Relaxed structures from a DFT study of Pd on Co's site at the basal ⟨a⟩ edge dislocation in Co (P63/mmc)

They can include metastable forms and reference structures, such as a clean host or a free molecule. Learned potentials proposed many of the starting structures, and made any amorphous part.

The defect in the dipole's cell (Co743Pd, net moment 1233.7 μB), relaxed in RPBE with the first 504 atoms held:
744
Lattice="39.1538 0 0 0.0682 24.4975 2.1788 0 0 8.7151" pbc="T T T"
Co 9.427 5.296 0.511
Co 12.111 5.293 0.528
Co 4.012 5.225 0.642
Co 6.728 5.303 0.561
Co 14.832 5.261 0.603
Co 19.924 0.987 0.742
Co 1.569 1.085 0.725
Co 17.309 1.12 0.718
Co 4.181 1.202 0.7
Co 14.694 1.227 0.691
Co 6.795 1.272 0.68
Co 9.428 1.291 0.673
Co 12.07 1.279 0.676
Co 25.227 4.828 0.71
Co 27.77 4.785 0.712
Co 30.311 4.782 0.713
Co 32.853 4.818 0.712
Co 22.678 4.904 0.705
Co 35.397 4.888 0.71
Co 20.113 5.01 0.694
Co 37.952 4.985 0.704
Co 1.378 5.101 0.686
Co 17.511 5.135 0.667
Co 27.724 0.73 0.791
Co 25.126 0.775 0.777
Co 22.529 0.862 0.76
Co 5.88 9.446 0.857
Co 10.704 9.447 0.927
Co 8.297 9.457 0.914
Co 13.114 9.45 0.887
Co 8.098 3.301 1.234
Co 10.758 3.294 1.22
Co 2.815 3.167 1.345
Co 16.056 3.208 1.316
Co 5.452 3.277 1.287
Co 13.414 3.287 1.257
Co 29.032 2.748 1.447
Co 23.881 2.838 1.432
Co 26.457 2.773 1.443
Co 31.605 2.765 1.446
Co 34.178 2.823 1.438
Co 21.295 2.939 1.408
Co 36.756 2.914 1.421
Co 0.197 3.033 1.391
Co 18.688 3.068 1.37
Co 26.546 6.84 1.409
Co 29.05 6.818 1.407
Co 31.555 6.834 1.409
Co 24.046 6.899 1.417
Co 34.058 6.886 1.416
Co 21.556 6.989 1.432
Co 36.555 6.968 1.428
Co 39.034 7.077 1.449
Co 24.162 10.996 1.392
Co 21.711 11.099 1.433
Co 21.816 15.221 1.413
Co 19.091 7.109 1.463
Co 2.326 7.209 1.496
Co 16.668 7.256 1.538
Co 19.27 11.233 1.478
Co 16.831 11.371 1.524
Co 19.377 15.364 1.459
Co 16.923 15.485 1.489
Co 7.018 15.61 1.521
Co 9.498 15.634 1.53
Co 11.977 15.621 1.527
Co 14.454 15.571 1.511
Co 4.726 7.351 1.606
Co 4.603 11.448 1.552
Co 7.053 11.51 1.598
Co 9.497 11.519 1.625
Co 11.937 11.513 1.614
Co 14.385 11.471 1.573
Co 7.105 7.394 1.748
Co 14.284 7.38 1.679
Co 9.499 7.357 1.81
Co 11.901 7.366 1.789
Co 8.084 5.301 2.708
Co 10.768 5.293 2.689
Co 13.466 5.29 2.739
Co 2.685 5.163 2.847
Co 16.184 5.202 2.819
Co 5.364 5.279 2.782
Co 24.104 8.946 2.848
Co 26.58 8.887 2.831
Co 24.179 13.047 2.793
Co 21.736 13.16 2.842
Co 21.909 17.282 2.842
Co 23.828 0.813 2.948
Co 21.228 0.921 2.93
Co 0.264 1.021 2.915
Co 2.875 1.147 2.892
Co 18.617 1.054 2.909
Co 5.487 1.244 2.867
Co 16.001 1.18 2.883
Co 8.109 1.286 2.854
Co 10.75 1.288 2.852
Co 13.384 1.26 2.861
Co 26.499 4.802 2.89
Co 29.041 4.779 2.891
Co 31.582 4.795 2.891
Co 34.124 4.849 2.89
Co 23.953 4.862 2.887
Co 36.673 4.933 2.886
Co 0.084 5.042 2.875
Co 21.398 4.954 2.88
Co 18.818 5.07 2.862
Co 21.639 9.041 2.872
Co 19.189 9.169 2.905
Co 2.234 9.27 2.934
Co 19.297 13.301 2.887
Co 16.854 13.429 2.932
Co 19.474 17.422 2.902
Co 17 17.535 2.927
Co 14.507 17.618 2.94
Co 6.996 17.656 2.944
Co 9.501 17.681 2.947
Co 12.005 17.668 2.946
Co 17.234 21.588 2.938
Co 4.356 21.657 2.92
Co 6.929 21.723 2.91
Co 12.077 21.736 2.91
Co 14.652 21.68 2.919
Co 9.502 21.751 2.907
Co 26.424 0.747 2.964
Co 16.754 9.315 2.956
Co 4.665 9.403 2.997
Co 14.325 9.43 3.032
Co 4.591 13.5 2.958
Co 14.402 13.522 2.971
Co 7.047 13.562 2.987
Co 9.499 13.581 2.998
Co 11.949 13.57 2.994
Co 22.46 21.324 3.022
Co 19.834 21.465 2.972
Co 9.501 9.449 3.107
Co 7.091 9.462 3.068
Co 11.908 9.45 3.091
Co 6.774 3.299 3.437
Co 9.428 3.297 3.399
Co 12.088 3.293 3.412
Co 1.503 3.099 3.549
Co 17.375 3.14 3.523
Co 4.133 3.23 3.496
Co 14.736 3.26 3.465
Co 25.169 2.801 3.617
Co 27.744 2.755 3.625
Co 30.319 2.752 3.626
Co 32.892 2.789 3.622
Co 22.59 2.884 3.6
Co 35.466 2.864 3.609
Co 19.995 3.001 3.57
Co 38.051 2.971 3.586
Co 27.798 6.824 3.586
Co 30.302 6.821 3.586
Co 22.799 6.94 3.602
Co 25.295 6.865 3.591
Co 32.807 6.855 3.591
Co 35.308 6.923 3.6
Co 20.319 7.046 3.622
Co 37.798 7.02 3.615
Co 1.109 7.141 3.646
Co 22.936 11.042 3.591
Co 25.389 10.961 3.555
Co 20.49 11.164 3.634
Co 23.031 15.149 3.56
Co 20.598 15.294 3.617
Co 15.861 19.616 3.647
Co 5.689 19.667 3.643
Co 8.231 19.712 3.642
Co 10.772 19.718 3.642
Co 13.314 19.685 3.644
Co 21.213 23.411 3.63
Co 18.601 23.545 3.607
Co 3.012 23.633 3.595
Co 5.606 23.722 3.579
Co 13.402 23.739 3.573
Co 15.998 23.662 3.589
Co 8.2 23.768 3.565
Co 10.802 23.773 3.561
Co 17.873 7.18 3.671
Co 3.531 7.281 3.721
Co 18.051 11.304 3.68
Co 3.38 11.396 3.708
Co 15.61 11.429 3.727
Co 18.152 15.428 3.654
Co 15.69 15.533 3.68
Co 5.779 15.585 3.692
Co 8.258 15.627 3.706
Co 10.738 15.632 3.709
Co 13.216 15.601 3.699
Co 23.664 19.266 3.73
Co 21.01 19.397 3.677
Co 18.421 19.517 3.656
Co 23.829 23.294 3.657
Co 15.473 7.331 3.782
Co 5.828 11.487 3.755
Co 8.277 11.519 3.794
Co 10.717 11.517 3.803
Co 13.16 11.499 3.775
Co 5.916 7.396 3.861
Co 13.095 7.382 3.925
Co 8.299 7.373 3.97
Co 10.701 7.354 3.988
Co 6.728 5.302 4.919
Co 9.427 5.296 4.868
Co 12.111 5.294 4.886
Co 14.694 1.227 5.049
Co 6.795 1.272 5.037
Co 9.428 1.291 5.031
Co 12.07 1.279 5.034
Co 1.378 5.101 5.043
Co 17.511 5.135 5.024
Co 4.011 5.226 4.999
Co 14.831 5.261 4.96
Co 25.342 8.911 5.017
Co 27.82 8.871 5.004
Co 22.87 8.989 5.038
Co 22.956 13.097 4.997
Co 20.517 13.23 5.044
Co 23.109 17.205 4.966
Co 27.724 0.73 5.149
Co 25.126 0.775 5.135
Co 22.529 0.862 5.118
Co 19.924 0.987 5.099
Co 1.569 1.085 5.083
Co 17.309 1.12 5.075
Co 4.181 1.202 5.058
Co 25.227 4.828 5.067
Co 27.77 4.785 5.07
Co 30.311 4.782 5.07
Co 32.853 4.818 5.07
Co 22.678 4.904 5.063
Co 35.397 4.888 5.068
Co 20.113 5.01 5.052
Co 37.952 4.985 5.061
Co 20.412 9.102 5.065
Co 1.014 9.201 5.09
Co 17.97 9.241 5.106
Co 3.45 9.34 5.14
Co 18.077 13.368 5.088
Co 15.628 13.481 5.131
Co 20.697 17.355 5.057
Co 18.241 17.482 5.096
Co 5.744 17.63 5.119
Co 13.257 17.647 5.123
Co 15.755 17.58 5.113
Co 8.248 17.673 5.125
Co 10.753 17.679 5.126
Co 18.531 21.53 5.132
Co 15.941 21.639 5.106
Co 5.642 21.695 5.093
Co 8.215 21.742 5.087
Co 10.789 21.749 5.087
Co 13.364 21.713 5.092
Co 5.88 9.446 5.214
Co 15.539 9.382 5.171
Co 13.114 9.45 5.245
Co 5.819 13.536 5.153
Co 8.274 13.576 5.174
Co 10.724 13.579 5.176
Co 13.175 13.552 5.164
Co 23.78 21.263 5.231
Co 21.144 21.395 5.174
Co 10.704 9.447 5.285
Co 8.297 9.457 5.272
Co 5.452 3.278 5.645
Co 8.099 3.301 5.591
Co 10.759 3.294 5.577
Co 13.414 3.287 5.615
Co 0.197 3.033 5.748
Co 18.688 3.068 5.727
Co 2.815 3.167 5.703
Co 16.056 3.208 5.674
Co 24.162 10.996 5.749
Co 6.902 23.75 5.75
Co 9.5 23.775 5.739
Co 12.103 23.761 5.744
Co 29.031 2.748 5.805
Co 23.881 2.838 5.789
Co 26.457 2.773 5.801
Co 31.605 2.765 5.803
Co 34.178 2.823 5.795
Co 21.295 2.939 5.766
Co 36.756 2.914 5.778
Co 26.546 6.84 5.767
Co 29.05 6.818 5.765
Co 31.555 6.834 5.767
Co 24.046 6.899 5.774
Co 34.058 6.886 5.774
Co 21.556 6.989 5.789
Co 36.555 6.968 5.786
Co 19.091 7.109 5.82
Co 39.034 7.077 5.806
Co 21.711 11.099 5.791
Co 19.27 11.233 5.835
Co 21.816 15.221 5.771
Co 19.377 15.364 5.816
Co 16.923 15.485 5.847
Co 19.71 19.459 5.843
Co 17.138 19.57 5.829
Co 6.96 19.694 5.821
Co 9.501 19.72 5.82
Co 12.043 19.706 5.822
Co 14.587 19.655 5.824
Co 22.522 23.348 5.822
Co 25.137 23.254 5.847
Co 19.906 23.478 5.797
Co 17.298 23.608 5.777
Co 4.309 23.683 5.766
Co 14.7 23.706 5.76
Co 2.326 7.209 5.854
Co 16.668 7.256 5.895
Co 4.603 11.448 5.91
Co 16.831 11.371 5.882
Co 14.385 11.471 5.93
Co 7.018 15.61 5.879
Co 9.498 15.634 5.888
Co 11.977 15.621 5.884
Co 14.454 15.571 5.869
Co 22.325 19.331 5.877
Co 4.726 7.352 5.964
Co 14.284 7.38 6.036
Co 7.053 11.51 5.956
Co 9.497 11.519 5.982
Co 11.937 11.513 5.972
Co 7.105 7.393 6.106
Co 11.901 7.366 6.147
Co 9.498 7.357 6.167
Co 10.768 5.293 7.047
Co 5.364 5.28 7.14
Co 8.084 5.301 7.065
Co 13.467 5.29 7.097
Co 2.875 1.147 7.249
Co 5.487 1.244 7.225
Co 16.001 1.18 7.24
Co 8.109 1.286 7.211
Co 10.75 1.288 7.21
Co 13.385 1.26 7.218
Co 26.499 4.802 7.247
Co 29.041 4.779 7.249
Co 31.582 4.795 7.249
Co 34.124 4.849 7.248
Co 23.953 4.862 7.244
Co 36.673 4.933 7.244
Co 0.084 5.042 7.233
Co 21.398 4.954 7.237
Co 18.818 5.07 7.22
Co 2.685 5.163 7.205
Co 16.184 5.202 7.176
Co 24.104 8.946 7.205
Co 26.58 8.887 7.188
Co 21.639 9.041 7.229
Co 24.179 13.047 7.151
Co 21.736 13.16 7.199
Co 19.297 13.3 7.245
Co 21.909 17.282 7.2
Co 26.424 0.747 7.322
Co 23.828 0.813 7.305
Co 21.228 0.921 7.288
Co 0.264 1.021 7.273
Co 18.617 1.054 7.266
Co 19.189 9.169 7.262
Co 2.234 9.27 7.291
Co 16.754 9.314 7.314
Co 16.854 13.429 7.289
Co 4.591 13.5 7.315
Co 14.402 13.522 7.328
Co 7.047 13.562 7.345
Co 19.474 17.422 7.259
Co 17.001 17.535 7.285
Co 14.507 17.618 7.297
Co 6.996 17.656 7.302
Co 9.501 17.681 7.305
Co 12.005 17.668 7.304
Co 19.834 21.465 7.33
Co 17.234 21.588 7.296
Co 4.356 21.658 7.278
Co 6.929 21.723 7.268
Co 12.077 21.736 7.267
Co 14.652 21.68 7.276
Co 9.502 21.751 7.265
Co 4.665 9.403 7.354
Co 14.325 9.43 7.389
Co 7.091 9.461 7.426
Co 11.908 9.45 7.449
Co 9.499 13.581 7.356
Co 11.949 13.57 7.351
Co 22.461 21.324 7.38
Co 9.501 9.449 7.464
Co 6.773 3.299 7.794
Co 9.428 3.296 7.756
Co 12.088 3.293 7.769
Co 14.736 3.26 7.823
Co 19.995 3.001 7.927
Co 38.051 2.971 7.944
Co 1.503 3.099 7.906
Co 17.375 3.14 7.881
Co 4.133 3.23 7.853
Co 27.798 6.824 7.944
Co 30.302 6.821 7.944
Co 25.295 6.865 7.948
Co 32.807 6.855 7.948
Co 22.936 11.042 7.948
Co 25.389 10.961 7.912
Co 23.031 15.149 7.917
Co 5.605 23.722 7.937
Co 13.402 23.739 7.93
Co 15.998 23.662 7.947
Co 8.2 23.768 7.922
Co 10.802 23.773 7.919
Co 25.169 2.801 7.975
Co 27.744 2.755 7.982
Co 30.319 2.752 7.983
Co 32.892 2.789 7.979
Co 22.59 2.884 7.958
Co 35.466 2.864 7.967
Co 22.799 6.94 7.959
Co 35.308 6.923 7.958
Co 20.319 7.046 7.98
Co 37.798 7.02 7.973
Co 1.109 7.141 8.003
Co 17.873 7.18 8.028
Co 20.49 11.164 7.992
Co 18.051 11.304 8.037
Co 20.598 15.294 7.975
Co 18.152 15.428 8.011
Co 15.69 15.532 8.037
Co 5.779 15.585 8.049
Co 21.01 19.397 8.035
Co 18.421 19.517 8.013
Co 15.861 19.616 8.005
Co 5.689 19.667 8
Co 8.231 19.712 7.999
Co 10.772 19.718 8
Co 13.314 19.685 8.001
Co 23.829 23.294 8.014
Co 21.214 23.411 7.987
Co 18.601 23.545 7.965
Co 3.012 23.633 7.953
Co 3.531 7.281 8.078
Co 15.473 7.33 8.139
Co 3.38 11.396 8.066
Co 15.61 11.429 8.085
Co 5.828 11.487 8.112
Co 13.16 11.5 8.132
Co 8.258 15.627 8.063
Co 10.738 15.632 8.067
Co 13.216 15.601 8.056
Co 23.664 19.265 8.088
Co 5.916 7.397 8.218
Co 8.276 11.519 8.152
Co 10.717 11.517 8.16
Co 8.298 7.372 8.327
Co 10.701 7.354 8.346
Co 13.095 7.382 8.282
Co 23.109 17.205 9.323
Co 25.342 8.911 9.374
Co 27.82 8.871 9.362
Co 22.87 8.989 9.395
Co 20.412 9.102 9.423
Co 1.014 9.201 9.448
Co 22.956 13.097 9.354
Co 20.517 13.23 9.401
Co 18.077 13.368 9.446
Co 20.697 17.355 9.415
Co 5.642 21.695 9.45
Co 8.215 21.742 9.444
Co 10.789 21.749 9.444
Co 13.364 21.713 9.449
Co 17.97 9.241 9.464
Co 3.45 9.34 9.498
Co 15.539 9.382 9.529
Co 5.819 13.536 9.511
Co 15.628 13.481 9.489
Co 8.274 13.576 9.531
Co 10.724 13.579 9.534
Co 13.175 13.551 9.521
Co 18.241 17.482 9.453
Co 5.744 17.63 9.477
Co 13.257 17.647 9.48
Co 15.755 17.58 9.471
Co 8.248 17.673 9.482
Co 10.753 17.679 9.484
Co 21.144 21.395 9.532
Co 18.531 21.53 9.49
Co 15.941 21.639 9.463
Co 23.78 21.263 9.588
Co 17.298 23.608 10.134
Co 4.309 23.683 10.124
Co 6.902 23.75 10.108
Co 14.7 23.706 10.117
Co 9.5 23.776 10.097
Co 12.103 23.761 10.102
Co 22.325 19.33 10.234
Co 19.71 19.459 10.2
Co 17.138 19.57 10.187
Co 6.96 19.694 10.178
Co 9.501 19.72 10.178
Co 12.043 19.706 10.179
Co 14.587 19.655 10.181
Co 22.522 23.348 10.18
Co 25.137 23.254 10.204
Co 19.906 23.478 10.154
Co 38.118 0.959 0.745
Co 30.324 0.731 0.792
Co 32.923 0.764 0.779
Co 35.518 0.846 0.763
Co 24.244 15.087 1.342
Co 26.615 10.936 1.365
Co 29.065 10.916 1.356
Co 31.517 10.924 1.363
Co 33.973 10.976 1.385
Co 36.428 11.066 1.425
Co 36.345 15.182 1.403
Co 38.781 15.327 1.45
Co 38.874 11.195 1.465
Co 2.16 11.332 1.507
Co 2.079 15.453 1.481
Co 4.543 15.549 1.504
Co 29.035 17.149 2.543
Co 26.654 17.125 2.584
Co 31.374 17.075 2.593
Co 26.626 12.989 2.748
Co 29.065 12.974 2.729
Co 31.508 12.984 2.746
Co 24.29 17.136 2.714
Pd 33.84 17.198 2.711
Co 29.059 8.864 2.824
Co 31.538 8.878 2.83
Co 34.017 8.931 2.846
Co 33.965 13.015 2.788
Co 36.412 13.13 2.834
Co 36.327 17.233 2.833
Co 36.817 0.9 2.935
Co 36.489 9.016 2.866
Co 38.946 9.133 2.893
Co 38.853 13.26 2.876
Co 2.141 13.394 2.917
Co 38.712 17.389 2.896
Co 2.015 17.506 2.921
Co 4.498 17.596 2.935
Co 1.777 21.559 2.94
Co 29.024 0.723 2.972
Co 31.624 0.743 2.966
Co 34.219 0.798 2.952
Co 35.724 21.325 3.014
Co 38.335 21.438 2.974
Co 25.1 21.222 3.081
Co 27.751 21.204 3.128
Co 30.42 21.193 3.127
Co 33.057 21.24 3.091
Co 27.864 15.047 3.435
Co 30.267 15.03 3.439
Co 27.84 10.921 3.538
Co 30.29 10.918 3.536
Co 32.688 15.018 3.483
Co 25.455 15.053 3.485
Co 32.743 10.945 3.551
Co 35.202 11.017 3.584
Co 37.652 11.13 3.624
Co 35.138 15.108 3.559
Co 37.571 15.252 3.611
Co 0.855 15.392 3.646
Co 3.146 19.591 3.647
Co 36.964 23.394 3.637
Co 0.414 23.513 3.614
Co 0.941 11.263 3.665
Co 3.31 15.505 3.673
Co 37.158 19.373 3.679
Co 0.59 19.489 3.655
Co 26.448 23.228 3.675
Co 29.086 23.206 3.68
Co 31.717 23.23 3.676
Co 34.349 23.285 3.659
Co 26.388 19.206 3.812
Co 29.085 19.205 3.841
Co 31.797 19.171 3.797
Co 34.535 19.36 3.763
Co 27.858 17.139 4.733
Co 30.25 17.131 4.742
Co 25.48 17.111 4.819
Co 25.403 13.01 4.948
Co 27.848 12.98 4.913
Co 30.286 12.969 4.915
Co 32.735 12.997 4.947
Co 32.616 17.057 4.886
Co 30.298 8.867 5.004
Co 32.778 8.899 5.016
Co 35.254 8.968 5.035
Co 35.188 13.072 4.99
Co 37.631 13.193 5.036
Co 35.057 17.213 4.97
Co 37.476 17.324 5.048
Co 30.324 0.727 5.148
Co 32.923 0.766 5.138
Co 35.518 0.844 5.123
Co 38.117 0.957 5.104
Co 37.719 9.072 5.058
Co 0.918 13.33 5.076
Co 3.365 13.451 5.117
Co 0.771 17.451 5.09
Co 3.251 17.554 5.108
Co 0.48 21.5 5.134
Co 3.068 21.612 5.108
Co 37.025 21.372 5.174
Co 26.423 21.207 5.287
Co 29.08 21.203 5.31
Co 31.746 21.189 5.283
Co 34.387 21.269 5.252
Co 26.662 15.045 5.635
Co 29.066 15.046 5.608
Co 31.473 15.021 5.641
Co 26.614 10.936 5.723
Co 29.064 10.915 5.715
Co 31.516 10.927 5.721
Co 33.973 10.976 5.744
Co 24.243 15.087 5.701
Co 33.911 15.061 5.694
Co 36.427 11.069 5.781
Co 38.874 11.196 5.823
Co 36.34 15.197 5.756
Co 38.781 15.329 5.808
Co 2.078 15.453 5.839
Co 38.454 19.43 5.844
Co 1.869 19.541 5.829
Co 4.418 19.633 5.823
Co 33.028 23.247 5.845
Co 35.657 23.333 5.826
Co 38.266 23.449 5.805
Co 1.714 23.575 5.783
Co 2.16 11.332 5.865
Co 4.543 15.549 5.862
Co 33.144 19.195 5.945
Co 35.846 19.319 5.89
Co 27.765 23.214 5.858
Co 30.407 23.208 5.856
Co 25.025 19.219 5.951
Co 27.737 19.205 6.013
Co 30.422 19.202 6.001
Co 26.67 17.124 6.941
Co 29.064 17.141 6.904
Co 31.459 17.123 6.956
Co 26.628 12.989 7.106
Co 29.068 12.977 7.088
Co 31.511 12.977 7.109
Co 33.959 13.021 7.147
Co 24.296 17.137 7.071
Co 33.858 17.1 7.065
Co 29.058 8.863 7.182
Co 31.538 8.877 7.188
Co 34.017 8.93 7.203
Co 36.489 9.016 7.224
Co 36.412 13.127 7.188
Co 38.852 13.264 7.234
Co 36.265 17.254 7.177
Co 38.694 17.389 7.249
Co 29.023 0.728 7.329
Co 31.623 0.741 7.322
Co 34.22 0.799 7.307
Co 36.818 0.899 7.291
Co 38.946 9.133 7.251
Co 2.141 13.395 7.275
Co 2.008 17.506 7.278
Co 4.497 17.596 7.293
Co 38.331 21.434 7.332
Co 1.776 21.558 7.298
Co 25.1 21.222 7.438
Co 33.063 21.209 7.442
Co 35.709 21.305 7.387
Co 27.75 21.206 7.484
Co 30.403 21.206 7.477
Co 27.868 15.049 7.794
Co 30.274 15.04 7.793
Co 32.689 15.049 7.836
Co 25.456 15.053 7.842
Co 27.84 10.922 7.896
Co 30.289 10.916 7.894
Co 32.744 10.944 7.909
Co 35.201 11.017 7.94
Co 35.126 15.107 7.893
Co 37.651 11.13 7.98
Co 0.94 11.264 8.022
Co 37.558 15.259 7.964
Co 0.85 15.394 8.004
Co 3.308 15.505 8.029
Co 37.152 19.367 8.041
Co 0.587 19.486 8.014
Co 3.145 19.59 8.004
Co 26.447 23.228 8.033
Co 29.085 23.211 8.039
Co 31.723 23.225 8.029
Co 34.341 23.28 8.01
Co 36.959 23.384 7.993
Co 0.413 23.512 7.972
Co 34.489 19.239 8.086
Co 26.386 19.205 8.167
Co 29.072 19.205 8.199
Co 31.748 19.216 8.152
Co 27.864 17.141 9.089
Co 30.262 17.127 9.092
Co 25.482 17.112 9.174
Co 32.658 17.148 9.153
Co 35.089 17.149 9.249
Co 25.404 13.011 9.306
Co 27.848 12.983 9.271
Co 30.287 12.973 9.272
Co 32.736 12.996 9.302
Co 35.19 13.068 9.346
Co 30.298 8.866 9.362
Co 32.778 8.898 9.373
Co 35.255 8.969 9.392
Co 37.719 9.071 9.415
Co 37.632 13.191 9.39
Co 0.919 13.331 9.433
Co 37.483 17.322 9.399
Co 0.774 17.45 9.446
Co 3.366 13.452 9.474
Co 3.252 17.554 9.464
Co 37.024 21.363 9.535
Co 0.48 21.497 9.492
Co 3.068 21.612 9.465
Co 26.422 21.208 9.644
Co 31.716 21.228 9.638
Co 34.4 21.262 9.585
Co 29.079 21.205 9.669
Co 26.665 15.046 9.991
Co 29.075 15.049 9.967
Co 31.485 15.034 9.981
Co 33.908 15.046 10.028
Co 1.713 23.574 10.14
Co 35.827 19.288 10.238
Co 38.451 19.427 10.202
Co 1.87 19.541 10.186
Co 4.419 19.633 10.181
Co 27.763 23.215 10.216
Co 30.399 23.221 10.22
Co 33.037 23.247 10.202
Co 35.655 23.338 10.18
Co 38.263 23.447 10.16
Co 25.025 19.217 10.309
Co 33.094 19.323 10.258
Co 27.733 19.208 10.371
Co 30.411 19.2 10.366
